Relaxed structures from a DFT study of one H2O molecule in amorphous SiO2 of low density

They can include metastable forms, forms that only their symmetry keeps from distorting, and reference structures, such as a clean host or a free molecule. Many lattices were held, and may come from another functional. Learned potentials proposed many of the starting structures, and made any amorphous part.

A cell of the film with one added H2O (2 H, 73 O and 36 Si atoms), relaxed in r2SCAN+rVV10:
111
Lattice="12.0063 -0.0987 -0.417 -0.0958 12.1549 0.129 -0.4126 0.1279 12.502" pbc="T T T"
O 10.199 1.151 -0.133
O 7.937 2.488 -0.005
Si 7.629 4.05 -0.02
Si 10.807 10.12 0.086
O 11.841 11.379 0.067
O 1.578 7.038 0.18
O 8.971 4.904 0.346
O 11.7 8.788 0.267
O 7.877 12.028 0.34
Si 0.531 3.472 0.446
O 0.77 1.87 0.453
Si 1.279 8.559 0.647
Si 7.146 7.897 0.718
O 7.255 9.509 0.69
O 6.511 4.337 1.119
O 8.564 7.338 1.294
O 9.719 10.318 1.274
Si 8.139 10.733 1.29
Si 9.17 5.878 1.634
O 5.925 7.48 1.7
O 0.252 4.005 1.931
O 10.725 6.005 2.022
O 1.857 8.669 2.157
Si 6.809 4.486 2.7
O 8.28 5.21 2.831
O 7.73 11.051 2.84
Si 0.019 5.253 2.918
O 1.305 6.223 2.994
Si 5.345 6.999 3.137
O 3.765 7.221 3.213
O 5.64 5.409 3.314
Si 2.196 7.551 3.281
O 6.877 3.015 3.354
O 11.743 4.504 3.942
O 8.648 1.041 3.99
Si 8.366 11.572 4.25
O 6.092 7.817 4.337
Si 7.699 2.261 4.521
O 8.718 8.2 4.49
O 9.711 10.684 4.503
O 11.359 8.551 4.704
O 1.856 8.098 4.767
Si 9.91 9.168 5.059
Si 7.413 7.524 5.216
O 8.582 3.387 5.256
Si 11.505 5.005 5.45
O 7.492 5.908 5.354
O 6.628 1.653 5.565
O 7.453 11.375 5.603
O 9.995 5.511 5.662
Si 0.642 7.955 5.824
Si 8.557 4.843 5.93
O 0.431 6.386 6.168
Si 6.576 0.23 6.326
O 4.99 11.774 6.293
O 7.421 8.134 6.733
O 9.829 9.166 6.685
O -0.24 3.835 6.813
O 3.268 9.82 6.984
O 2.681 0.215 7.162
O 0.989 8.665 7.25
Si 3.818 11.307 7.277
O 8.223 4.642 7.508
Si 8.791 8.343 7.611
O 10.784 1.646 7.84
O 6.968 0.521 7.886
O 9.426 6.894 8.001
Si 2.372 8.971 8.04
O 1.344 2.325 8.192
Si -0.144 2.972 8.152
Si 1.861 0.813 8.432
O 3.117 7.598 8.477
Si 8.537 5.713 8.676
Si 11.107 0.36 8.803
O 4.461 11.225 8.759
O 0.444 12.044 8.83
O 9.82 11.433 8.9
O 11.62 3.845 8.992
H -0.291 8.889 9.026
O 8.552 9.091 8.988
O 7.271 6.455 9.329
O 2.11 9.804 9.428
Si 6.99 0.379 9.513
O 11.471 8.686 9.541
H 11.249 7.748 9.646
O 2.904 0.848 9.682
O 9.33 4.935 9.833
Si 8.876 10.434 9.783
O 4.813 6.257 10.007
Si 3.453 7.076 9.979
O 7.383 11.036 9.978
Si 4.097 12.061 10.101
O 5.562 0.72 10.237
Si 10.843 4.582 10.187
O 11.363 0.905 10.303
O 8.063 1.297 10.334
O 2.267 6.114 10.483
Si 6.301 6.233 10.597
O -0.331 6.046 10.897
O 3.576 8.344 10.99
Si 2.715 9.719 10.959
O 6.596 4.724 11.107
O 9.535 10.192 11.223
O 3.68 10.993 11.239
O 10.843 3.716 11.546
Si 1.138 5.978 11.607
O 6.499 7.358 11.752
Si 11.278 0.858 11.911
Si 8.229 1.282 11.968
O 1.611 9.696 12.127
O 1.308 4.519 12.315

A cell of the film with one added H2O (2 H, 73 O and 36 Si atoms), relaxed in r2SCAN+rVV10:
111
Lattice="12.0063 -0.0987 -0.417 -0.0958 12.1549 0.129 -0.4126 0.1279 12.502" pbc="T T T"
O 10.186 1.145 -0.117
O 7.922 2.487 -0.066
Si 7.635 4.056 -0.041
Si 10.817 10.123 0.098
O 11.842 11.387 0.111
O 1.614 7.04 0.226
O 11.702 8.786 0.274
O 7.86 12.02 0.33
O 8.986 4.878 0.366
O 0.766 1.871 0.487
Si 0.536 3.477 0.462
Si 7.142 7.881 0.701
Si 1.287 8.557 0.673
O 7.243 9.497 0.666
O 6.517 4.326 1.104
O 8.562 7.326 1.278
O 9.695 10.304 1.25
Si 8.117 10.721 1.276
Si 9.166 5.87 1.643
O 5.934 7.474 1.704
O 0.235 4.011 1.94
O 10.714 6.008 2.055
O 1.86 8.694 2.18
Si 6.8 4.477 2.687
O 8.262 5.213 2.838
O 7.705 11.034 2.826
Si 0.02 5.259 2.929
O 1.3 6.237 2.992
Si 5.346 6.992 3.138
O 3.768 7.223 3.207
O 6.86 3.003 3.341
O 5.633 5.399 3.307
Si 2.2 7.557 3.289
O 8.62 1.024 3.979
O 11.773 4.494 3.951
Si 8.342 11.555 4.235
O 6.089 7.802 4.353
Si 7.675 2.246 4.512
O 8.714 8.178 4.485
O 9.691 10.67 4.473
O 11.364 8.549 4.643
O 1.87 8.095 4.777
Si 9.918 9.155 5.019
O 8.558 3.37 5.247
Si 7.415 7.511 5.227
Si 11.499 5.016 5.444
O 7.473 5.899 5.397
O 6.604 1.632 5.557
O 9.977 5.506 5.603
O 7.432 11.354 5.591
Si 0.635 7.969 5.814
Si 8.558 4.823 5.926
O 0.409 6.403 6.161
Si 6.549 0.207 6.313
O 4.967 11.744 6.289
O 11.744 3.767 6.415
O 9.864 9.154 6.644
O 7.451 8.145 6.751
O 3.234 9.821 7.026
O 2.669 0.238 7.166
O 0.956 8.687 7.227
Si 3.788 11.307 7.285
O 8.275 4.603 7.51
Si 8.868 8.32 7.591
O 6.948 0.49 7.878
O 10.788 1.703 7.885
O 9.457 6.861 7.968
Si 2.318 8.953 8.057
O 1.353 2.363 8.19
Si -0.131 3.021 8.177
H 6.044 8.426 8.231
Si 1.864 0.851 8.438
O 3.028 7.561 8.488
Si 8.567 5.692 8.67
Si 11.114 0.405 8.821
O 4.438 11.281 8.76
O 0.447 12.089 8.846
O 9.825 11.476 8.886
O 8.709 9.075 8.983
O 5.609 8.704 9.052
O 7.281 6.431 9.285
O -0.34 3.997 9.432
H 6.129 9.454 9.38
Si 6.979 0.342 9.502
O 2.04 9.77 9.456
O 2.901 0.887 9.698
O 9.355 4.947 9.848
Si 8.914 10.451 9.762
O 7.376 10.969 9.922
O 4.789 6.199 10.01
Si 3.457 7.071 9.978
Si 4.076 12.078 10.116
Si 10.873 4.62 10.214
O 5.574 0.684 10.267
O 11.361 0.899 10.336
O 8.083 1.219 10.321
O 2.28 6.105 10.519
Si 6.293 6.254 10.554
O -0.315 6.073 10.967
O 3.547 8.325 11.016
Si 2.701 9.701 10.963
O 6.625 4.754 11.091
O 9.608 10.208 11.185
O 3.655 10.989 11.231
O 10.861 3.708 11.545
Si 1.161 5.98 11.646
O 6.499 7.359 11.732
Si 11.275 0.864 11.944
Si 8.223 1.27 11.959
O 1.575 9.693 12.119
O 1.327 4.518 12.357

A cell of the film with one added H2O (2 H, 73 O and 36 Si atoms), relaxed in r2SCAN+rVV10:
111
Lattice="12.0063 -0.0987 -0.417 -0.0958 12.1549 0.129 -0.4126 0.1279 12.502" pbc="T T T"
O 10.21 1.274 -0.144
O 7.894 2.532 -0.052
Si 7.571 4.093 0.015
O 1.937 4.343 0.064
Si 10.804 10.149 0.148
O 11.815 11.427 0.15
O 11.686 8.805 0.309
O 7.916 12.074 0.349
O 8.905 4.949 0.403
O 1.564 6.987 0.366
O 0.806 1.886 0.478
Si 0.623 3.502 0.545
Si 7.159 7.938 0.834
Si 1.26 8.529 0.767
O 7.267 9.547 0.761
O 6.444 4.309 1.162
O 9.71 10.349 1.325
Si 8.138 10.792 1.326
O 8.539 7.346 1.473
Si 9.123 5.859 1.742
O 5.889 7.541 1.764
O 0.251 3.979 2.026
O 10.678 5.934 2.144
O 1.77 8.686 2.293
Si 6.717 4.48 2.75
O 8.214 5.141 2.896
O 7.694 11.148 2.851
Si 0.003 5.218 3.024
O 1.265 6.219 3.101
Si 5.303 7.057 3.201
O 5.591 5.462 3.349
O 3.719 7.258 3.282
O 6.699 3.015 3.423
Si 2.145 7.556 3.395
O 8.54 1.118 4.071
O 11.774 4.45 4.051
Si 8.321 11.641 4.272
O 6.04 7.896 4.393
O 9.69 10.777 4.467
Si 7.503 2.266 4.609
O 8.666 8.286 4.565
O 11.314 8.643 4.772
O 1.808 8.093 4.88
Si 9.865 9.282 5.086
Si 7.354 7.617 5.295
O 8.299 3.414 5.4
O 7.374 6 5.446
Si 11.378 5.052 5.49
O 9.846 5.516 5.494
O 6.43 1.55 5.585
O 7.425 11.354 5.615
Si 0.564 8.004 5.912
Si 8.436 4.905 5.971
O 0.27 6.444 6.225
Si 6.513 0.137 6.376
O 4.995 11.539 6.469
O 11.515 3.888 6.576
O 9.747 9.387 6.702
O 7.383 8.235 6.813
O 2.519 12.119 7.239
O 0.931 8.678 7.335
O 3.355 9.61 7.317
Si 3.811 11.152 7.486
O 8.273 4.775 7.581
Si 8.795 8.467 7.619
O 1.26 2.194 7.734
O 6.978 0.478 7.904
O 10.723 1.698 7.926
O 9.524 7.036 7.875
Si -0.128 2.932 8.123
Si 2.244 8.874 8.248
Si 1.783 0.749 8.252
Si 8.814 5.823 8.682
Si 11.066 0.388 8.84
O 2.837 7.455 8.786
O 0.358 12.047 8.793
O 4.329 11.341 8.992
O 9.754 11.492 8.97
O 8.623 9.117 9.061
Si 6.946 0.384 9.531
O 2.768 1.019 9.515
O 0.043 3.709 9.528
O 9.848 5.045 9.613
O 7.673 6.494 9.586
O 1.925 9.76 9.589
O 5.109 6.616 9.838
Si 8.83 10.484 9.854
Si 11.284 4.601 10.121
O 7.323 11.036 10.052
Si 4.041 0.194 10.153
O 5.55 0.85 10.219
Si 3.651 7.188 10.165
O 11.399 0.876 10.346
O 8.068 1.284 10.328
Si 6.476 6.349 10.64
O 0.263 5.965 10.756
O 3.741 8.572 11.015
Si 2.687 9.813 11.043
O 2.892 6.098 11.087
O 6.518 4.805 11.158
O 9.567 10.219 11.258
O 3.429 11.209 11.334
O 11.05 3.891 11.56
H 4.287 2.296 11.67
O 3.795 1.467 11.771
Si 1.482 5.932 11.828
Si 11.279 0.895 11.947
O 6.583 7.403 11.865
Si 8.233 1.334 11.954
H 2.87 1.691 11.965
O 1.619 9.617 12.236

A cell of the film with one added H2O (2 H, 73 O and 36 Si atoms), relaxed in r2SCAN+rVV10:
111
Lattice="12.0063 -0.0987 -0.417 -0.0958 12.1549 0.129 -0.4126 0.1279 12.502" pbc="T T T"
O 10.205 1.215 -0.237
O 7.907 2.504 -0.094
Si 7.565 4.062 -0.047
O 1.934 4.344 -0.014
Si 10.822 10.117 0.085
O 11.824 11.395 0.1
O 8.896 4.925 0.34
O 1.628 6.999 0.263
O 11.711 8.777 0.251
O 7.908 12.039 0.269
O 0.793 1.848 0.466
Si 0.658 3.462 0.491
Si 1.29 8.523 0.688
O 7.253 9.519 0.693
Si 7.141 7.909 0.77
O 6.437 4.282 1.104
O 9.706 10.307 1.244
Si 8.138 10.759 1.248
H 3.754 3.519 1.445
O 8.518 7.318 1.411
Si 9.119 5.836 1.676
O 5.875 7.521 1.708
O 0.209 3.987 1.93
O 10.668 5.943 2.081
O 3.22 3.198 2.184
O 1.819 8.681 2.207
H 3.781 2.568 2.654
Si 6.725 4.455 2.69
O 8.223 5.105 2.834
O 7.706 11.124 2.776
Si -0.003 5.213 2.936
O 1.247 6.228 3.009
Si 5.302 7.027 3.147
O 3.72 7.222 3.234
O 5.607 5.437 3.297
Si 2.149 7.54 3.316
O 6.7 2.983 3.359
O 8.554 1.089 4
O 11.768 4.431 3.956
Si 8.341 11.61 4.195
O 6.04 7.862 4.343
O 9.705 10.739 4.39
Si 7.517 2.236 4.539
O 8.664 8.255 4.487
O 11.311 8.59 4.676
O 1.805 8.08 4.801
Si 9.871 9.24 5.003
Si 7.363 7.582 5.231
O 8.302 3.378 5.343
Si 11.409 4.997 5.414
O 7.401 5.966 5.377
O 6.438 1.513 5.506
O 9.874 5.45 5.479
O 7.455 11.322 5.546
Si 0.559 7.959 5.826
Si 8.445 4.865 5.923
O 0.292 6.398 6.141
Si 6.516 0.094 6.282
O 4.997 11.491 6.286
O 11.61 3.808 6.461
O 9.772 9.333 6.621
O 7.404 8.197 6.75
O 3.294 9.543 7.105
O 2.556 12.086 7.16
O 0.898 8.627 7.263
Si 3.812 11.056 7.273
O 8.25 4.741 7.53
Si 8.823 8.419 7.549
O 1.354 2.173 7.747
O 6.927 0.425 7.83
O 9.535 6.984 7.82
O 10.803 1.662 7.86
Si -0.057 2.908 8.065
Si 2.242 8.828 8.127
Si 1.852 0.708 8.21
Si 8.809 5.78 8.633
O 2.87 7.429 8.663
Si 11.13 0.361 8.791
O 4.421 11.119 8.771
O 0.429 12.014 8.759
O 9.81 11.47 8.9
O 8.67 9.089 8.983
O 2.908 0.897 9.442
O 0.064 3.733 9.44
Si 6.959 0.338 9.462
O 7.679 6.478 9.533
O 1.978 9.733 9.473
O 9.825 4.979 9.562
O 5.114 6.573 9.759
Si 8.887 10.453 9.775
O 7.379 11.006 9.97
Si 4.036 12.086 10.013
Si 11.276 4.567 10.067
Si 3.645 7.127 10.059
O 5.525 0.7 10.162
O 11.443 0.848 10.296
O 8.027 1.285 10.258
Si 6.474 6.317 10.578
O 0.207 5.967 10.715
O 2.853 6.035 10.938
O 3.716 8.494 10.945
Si 2.695 9.754 10.955
O 6.525 4.776 11.093
O 9.607 10.18 11.182
O 3.516 11.13 11.207
O 11.08 3.814 11.482
Si 1.468 5.914 11.738
O 6.558 7.375 11.802
Si 11.298 0.868 11.899
Si 8.228 1.307 11.888
O 1.617 9.633 12.141

A cell of the film with one added H2O (2 H, 73 O and 36 Si atoms), relaxed in r2SCAN+rVV10:
111
Lattice="12.4494 0.5335 -0.5064 0.535 12.3085 0.1234 -0.499 0.114 12.1183" pbc="T T T"
O 7.433 6.481 -0.154
O 11.683 1.926 -0.057
Si 11.572 10.534 0.019
Si 7.775 3.273 0.054
Si 4.261 9.185 0.056
O 9.149 2.753 0.729
Si 10.783 3.076 0.682
O 11.21 6.405 0.662
Si 6.361 5.668 0.767
O 2.918 9.727 0.775
O 10.353 10.114 0.997
O 6.946 4.197 1.105
O 1.247 7.692 1.208
O 5.175 8.583 1.249
Si 2.062 6.29 1.284
O 0.429 10.151 1.481
Si 1.696 9.181 1.672
O 11.493 4.044 1.82
Si 11.996 5.584 1.837
O 1.149 5.187 2.03
O 3.446 6.62 2.071
H 10.586 0.842 2.178
O 6.051 6.372 2.198
O 10.897 1.756 2.287
Si 4.835 7.426 2.344
Si 10.282 9.905 2.593
O 8.742 9.606 3.02
H 10.52 2.073 3.123
O 11.287 8.756 3.106
O 2.144 9.106 3.215
O 11.678 6.195 3.299
O 10.738 11.292 3.36
O 4.646 8.155 3.766
O 6.641 10.93 4.029
Si 11.71 7.576 4.131
O 3.967 10.691 4.068
Si 3.428 9.158 4.188
Si 7.949 10.038 4.365
O 9.544 0.944 4.821
Si 5.261 11.259 4.83
Si 10.382 11.659 4.908
O 4.684 0.544 5.023
O 0.744 7.269 5.231
O 7.49 8.771 5.238
O 9.005 10.888 5.285
O 10.652 7.575 5.357
O 7.026 1.63 5.527
O 2.951 8.684 5.642
O 9.019 3.321 5.721
Si 8.602 1.764 5.853
O 11.568 11.257 5.913
Si 5.601 1.232 6.181
O 5.222 10.464 6.248
Si 1.748 7.879 6.348
O 4.856 2.517 6.802
O 7.524 5.269 6.766
O 10.094 5.446 6.809
Si 10.198 7.062 6.822
Si 7.43 8.481 6.83
Si 8.872 4.414 6.906
O 6.197 7.458 7.103
Si 12.48 10.764 7.147
O 2.36 6.665 7.227
O 0.953 8.981 7.221
O 8.829 7.793 7.252
O 8.902 1.224 7.356
O 6.405 12.418 7.46
Si 5.969 10.858 7.629
O 5.19 5.011 7.695
Si 6.447 5.99 7.732
O 7.221 9.831 7.719
O 2.921 4.036 7.885
O 11.278 7.397 7.948
Si 4.482 3.588 7.96
O 0.937 11.46 8.238
O 8.785 3.626 8.322
Si 2.389 5.502 8.362
O 11.585 10.227 8.402
Si 8.663 2.056 8.742
O 0.881 5.282 8.883
O 4.975 10.716 8.881
Si 12.314 6.858 9.055
O 7.197 1.664 9.289
O 6.901 6.25 9.259
O 4.912 2.953 9.393
O 3.315 5.98 9.605
Si 12.358 9.659 9.727
O 9.813 1.753 9.795
Si 1.362 11.638 9.813
O 2.921 12.053 9.934
O 0.611 7.69 10.022
Si 5.821 1.821 10.141
Si 4.452 11.546 10.171
O 4.926 0.478 10.269
O 11.661 6.146 10.317
O -0.136 0.387 10.447
O 1.111 10.186 10.517
Si 7.626 5.925 10.649
O 9.135 6.477 10.589
Si 10.93 1.129 10.767
O 7.56 4.315 10.864
O 11.316 9.56 10.963
Si 3.333 6.432 11.143
O 3.467 8.054 11.178
Si 10.442 5.855 11.31
O 4.478 10.529 11.428
O 10.807 12.05 11.411
O 10.278 4.283 11.532
O 6.287 2.211 11.647
O 4.541 5.708 11.945
O 1.977 5.943 11.904

A cell of the film with one added H2O (2 H, 73 O and 36 Si atoms), relaxed in r2SCAN+rVV10:
111
Lattice="12.4494 0.5335 -0.5064 0.535 12.3085 0.1234 -0.499 0.114 12.1183" pbc="T T T"
O 7.408 6.513 -0.136
O 11.615 1.926 -0.021
Si 7.791 3.305 0.048
Si 11.578 10.509 0.039
Si 4.264 9.173 0.064
Si 10.779 3.227 0.44
O 9.207 2.83 0.693
O 11.159 6.371 0.687
Si 6.353 5.673 0.777
O 2.914 9.687 0.786
O 10.354 10.077 0.997
O 6.961 4.208 1.114
O 1.236 7.662 1.232
Si 2.052 6.262 1.271
O 5.167 8.546 1.256
O 0.434 10.13 1.498
O 11.472 3.976 1.716
Si 1.691 9.152 1.689
Si 11.986 5.528 1.824
O 1.128 5.127 1.957
O 3.433 6.577 2.077
O 6.037 6.348 2.226
Si 4.809 7.403 2.357
Si 10.285 9.85 2.597
O 11.261 8.644 3.039
O 8.733 9.58 3.016
O 2.145 9.084 3.228
O 11.749 6.102 3.308
O 10.782 11.187 3.399
H 7.77 5.982 3.546
H 8.759 4.829 3.774
O 8.695 5.794 3.763
O 4.63 8.126 3.78
O 6.643 10.917 4.041
Si 11.703 7.512 4.106
O 3.972 10.67 4.081
Si 3.423 9.142 4.207
Si 7.955 10.02 4.366
O 9.508 0.911 4.802
Si 5.266 11.244 4.844
Si 10.384 11.639 4.902
O 4.687 0.529 5.036
O 0.728 7.266 5.219
O 7.472 8.755 5.234
O 10.658 7.546 5.336
O 9.011 10.853 5.293
O 7.02 1.642 5.554
O 9.018 3.313 5.722
O 2.942 8.668 5.658
Si 8.61 1.747 5.843
O 11.561 11.298 5.946
Si 5.6 1.221 6.197
Si 1.716 7.88 6.348
O 5.215 10.455 6.266
O 4.835 2.496 6.82
O 7.524 5.244 6.803
O 10.105 5.436 6.843
Si 10.2 7.052 6.798
Si 7.43 8.464 6.823
Si 8.882 4.404 6.913
O 6.195 7.44 7.091
O 2.318 6.661 7.236
O 8.832 7.78 7.242
O 0.937 9.002 7.212
Si 12.482 10.794 7.158
O 8.919 1.214 7.353
O 6.409 12.403 7.473
Si 5.97 10.844 7.644
O 5.178 5.001 7.696
Si 6.435 5.98 7.739
O 7.215 9.807 7.727
O 2.909 4.031 7.901
O 11.303 7.427 7.898
Si 4.47 3.579 7.97
O 8.811 3.611 8.329
O 0.955 11.48 8.261
Si 2.38 5.5 8.371
O 11.595 10.273 8.427
Si 8.674 2.042 8.735
O 0.88 5.29 8.929
O 4.984 10.718 8.906
O 7.201 1.664 9.28
O 6.861 6.269 9.272
O 4.913 2.952 9.407
Si -0.112 6.401 9.528
O 3.331 5.979 9.598
Si 12.382 9.697 9.736
O 9.802 1.738 9.82
Si 1.374 11.67 9.834
O 0.669 7.756 9.955
O 2.936 12.08 9.959
Si 5.834 1.821 10.142
Si 4.461 11.551 10.194
O 4.944 0.478 10.299
O 11.662 6.358 10.34
O -0.128 0.419 10.48
O 9.097 6.579 10.596
O 1.122 10.228 10.554
Si 7.603 5.981 10.657
Si 10.921 1.106 10.784
O 7.585 4.368 10.878
O 11.35 9.541 10.975
Si 3.342 6.434 11.133
O 3.491 8.053 11.166
O 10.34 4.377 11.319
Si 10.434 5.989 11.272
O 10.827 12.02 11.412
O 4.474 10.532 11.453
O 6.325 2.232 11.64
O 1.979 5.954 11.884
O 4.536 5.699 11.955

A cell of the film with one added H2O (2 H, 73 O and 36 Si atoms), relaxed in r2SCAN+rVV10:
111
Lattice="12.4494 0.5335 -0.5064 0.535 12.3085 0.1234 -0.499 0.114 12.1183" pbc="T T T"
O 7.387 6.501 -0.126
O 11.636 1.945 -0.034
Si 7.788 3.288 0.049
Si 11.574 10.511 0.039
Si 4.266 9.165 0.079
Si 10.777 3.23 0.424
O 9.213 2.819 0.678
O 11.168 6.381 0.658
Si 6.339 5.649 0.792
O 2.907 9.679 0.786
O 10.335 10.083 0.992
O 6.961 4.189 1.117
O 1.229 7.653 1.229
Si 2.054 6.258 1.268
O 5.164 8.552 1.281
O 0.419 10.103 1.516
O 11.468 3.985 1.696
Si 1.688 9.14 1.692
Si 11.986 5.531 1.797
O 1.13 5.126 1.961
O 3.428 6.579 2.076
O 6.024 6.332 2.227
Si 4.812 7.391 2.368
Si 10.284 9.868 2.597
O 11.259 8.661 3.046
O 8.736 9.581 3.018
O 2.146 9.07 3.231
O 11.706 6.114 3.274
O 10.778 11.204 3.394
O 4.627 8.107 3.796
O 6.641 10.896 4.048
Si 11.682 7.509 4.098
O 3.971 10.649 4.115
Si 3.42 9.122 4.217
Si 7.96 10.017 4.373
O 9.515 0.917 4.812
Si 5.272 11.22 4.869
Si 10.387 11.649 4.903
O 4.693 0.503 5.061
O 7.503 8.747 5.248
O 0.687 7.247 5.252
O 10.579 7.479 5.283
O 9.018 10.856 5.293
O 7.024 1.635 5.566
O 2.923 8.641 5.66
O 9.028 3.311 5.753
Si 8.614 1.749 5.854
O 11.566 11.289 5.94
Si 5.61 1.203 6.215
O 5.25 10.423 6.287
Si 1.7 7.864 6.363
O 4.835 2.471 6.839
O 7.548 5.255 6.816
Si 10.207 7.038 6.793
Si 7.444 8.453 6.834
Si 8.89 4.388 6.948
O 10.114 5.425 6.883
O 6.206 7.434 7.095
O 2.308 6.645 7.243
O 0.933 8.995 7.223
Si 12.478 10.789 7.162
O 8.852 7.778 7.265
O 8.923 1.204 7.361
O 6.429 12.385 7.487
O 5.187 4.983 7.678
Si 6.436 5.971 7.74
Si 5.987 10.831 7.672
O 11.367 7.442 7.818
O 7.239 9.789 7.757
O 2.916 4.02 7.909
Si 4.479 3.565 7.98
O 0.952 11.47 8.266
O 8.806 3.599 8.359
Si 2.388 5.487 8.38
O 11.58 10.268 8.426
Si 8.668 2.022 8.748
O 0.891 5.279 8.947
O 4.981 10.7 8.914
O 7.19 1.663 9.275
O 6.837 6.263 9.28
O 4.922 2.957 9.421
Si -0.106 6.407 9.501
O 3.341 5.978 9.599
Si 12.364 9.697 9.74
H 8.171 10.159 9.747
O 9.803 1.726 9.827
Si 1.375 11.664 9.839
O 0.659 7.76 9.96
O 2.938 12.048 9.967
Si 5.833 1.805 10.149
Si 4.47 11.535 10.206
O 4.91 0.49 10.301
O 11.61 6.369 10.281
O 7.945 10.79 10.445
O -0.117 0.43 10.471
O 9.063 6.59 10.602
O 1.096 10.23 10.567
Si 7.577 5.968 10.666
Si 10.936 1.112 10.783
O 7.574 4.359 10.882
O 11.325 9.538 10.974
Si 3.346 6.42 11.14
Si 10.414 5.994 11.248
O 3.502 8.038 11.185
O 10.325 4.384 11.303
H 7.953 10.284 11.269
O 10.865 12.03 11.432
O 4.483 10.519 11.468
O 6.328 2.211 11.646
O 1.972 5.947 11.88
O 4.527 5.668 11.96

A cell of the film with one added H2O (2 H, 73 O and 36 Si atoms), relaxed in r2SCAN+rVV10:
111
Lattice="12.4494 0.5335 -0.5064 0.535 12.3085 0.1234 -0.499 0.114 12.1183" pbc="T T T"
O 7.397 6.508 -0.115
O 11.612 1.926 -0.012
Si 11.582 10.507 0.04
Si 7.78 3.3 0.054
Si 4.269 9.171 0.071
Si 10.771 3.228 0.433
O 11.195 6.378 0.639
O 9.203 2.829 0.686
Si 6.343 5.66 0.797
O 2.912 9.683 0.781
O 10.358 10.078 1.001
O 6.953 4.196 1.125
O 1.229 7.661 1.233
Si 2.058 6.268 1.272
O 5.17 8.562 1.271
O 0.437 10.13 1.5
O 11.472 3.99 1.697
Si 1.692 9.15 1.688
Si 11.998 5.535 1.793
O 1.144 5.128 1.966
O 3.433 6.595 2.075
O 6.026 6.345 2.231
Si 4.818 7.407 2.365
Si 10.289 9.878 2.603
O 8.741 9.597 3.025
O 11.263 8.673 3.06
O 2.142 9.08 3.228
O 11.721 6.127 3.267
O 10.784 11.218 3.397
O 4.631 8.129 3.789
O 6.639 10.91 4.045
Si 11.679 7.514 4.104
O 3.965 10.668 4.094
Si 3.419 9.139 4.209
Si 7.963 10.036 4.376
O 9.53 0.946 4.807
Si 5.264 11.241 4.85
Si 10.388 11.675 4.901
O 4.685 0.526 5.035
O 0.673 7.266 5.281
O 10.563 7.46 5.274
O 7.509 8.769 5.255
O 9.015 10.889 5.29
O 7.031 1.625 5.535
O 8.985 3.342 5.745
O 2.925 8.655 5.652
Si 8.618 1.773 5.846
O 11.564 11.313 5.945
Si 5.612 1.224 6.183
O 5.222 10.452 6.274
Si 1.702 7.893 6.369
O 4.848 2.506 6.798
O 7.571 5.298 6.824
Si 10.202 7.047 6.795
Si 7.453 8.485 6.845
O 10.122 5.436 6.925
Si 8.896 4.397 6.962
O 6.214 7.466 7.111
H 12.118 2.062 7.234
O 0.961 9.045 7.229
Si 12.476 10.817 7.167
O 2.314 6.677 7.255
O 8.862 7.808 7.272
O 8.907 1.215 7.352
O 11.58 2.843 7.426
O 6.402 12.416 7.473
H 12.206 3.56 7.601
Si 5.977 10.855 7.649
O 5.199 5.008 7.674
Si 6.45 5.998 7.745
O 7.233 9.831 7.74
O 11.386 7.464 7.792
O 2.929 4.036 7.889
Si 4.497 3.584 7.953
O 0.922 11.53 8.275
O 8.747 3.61 8.37
Si 2.396 5.501 8.37
O 11.595 10.278 8.432
Si 8.679 2.031 8.742
O 0.886 5.267 8.909
O 4.988 10.719 8.908
O 7.212 1.626 9.299
O 6.83 6.279 9.293
O 4.937 2.951 9.387
Si -0.106 6.402 9.479
O 3.333 5.974 9.605
Si 12.387 9.689 9.734
O 9.8 1.725 9.832
Si 1.375 11.672 9.852
O 0.668 7.744 9.952
O 2.937 12.078 9.952
Si 5.842 1.815 10.14
O 11.608 6.342 10.246
Si 4.463 11.55 10.195
O 4.935 0.483 10.301
O -0.112 0.408 10.523
O 1.138 10.213 10.534
O 9.072 6.58 10.6
Si 7.579 5.979 10.671
Si 10.919 1.105 10.795
O 7.568 4.369 10.887
O 11.359 9.539 10.976
Si 3.347 6.426 11.143
Si 10.423 5.98 11.235
O 3.502 8.044 11.177
O 10.332 4.371 11.303
O 10.828 12.016 11.417
O 4.471 10.531 11.453
O 6.315 2.229 11.643
O 1.974 5.955 11.883
O 4.531 5.68 11.962
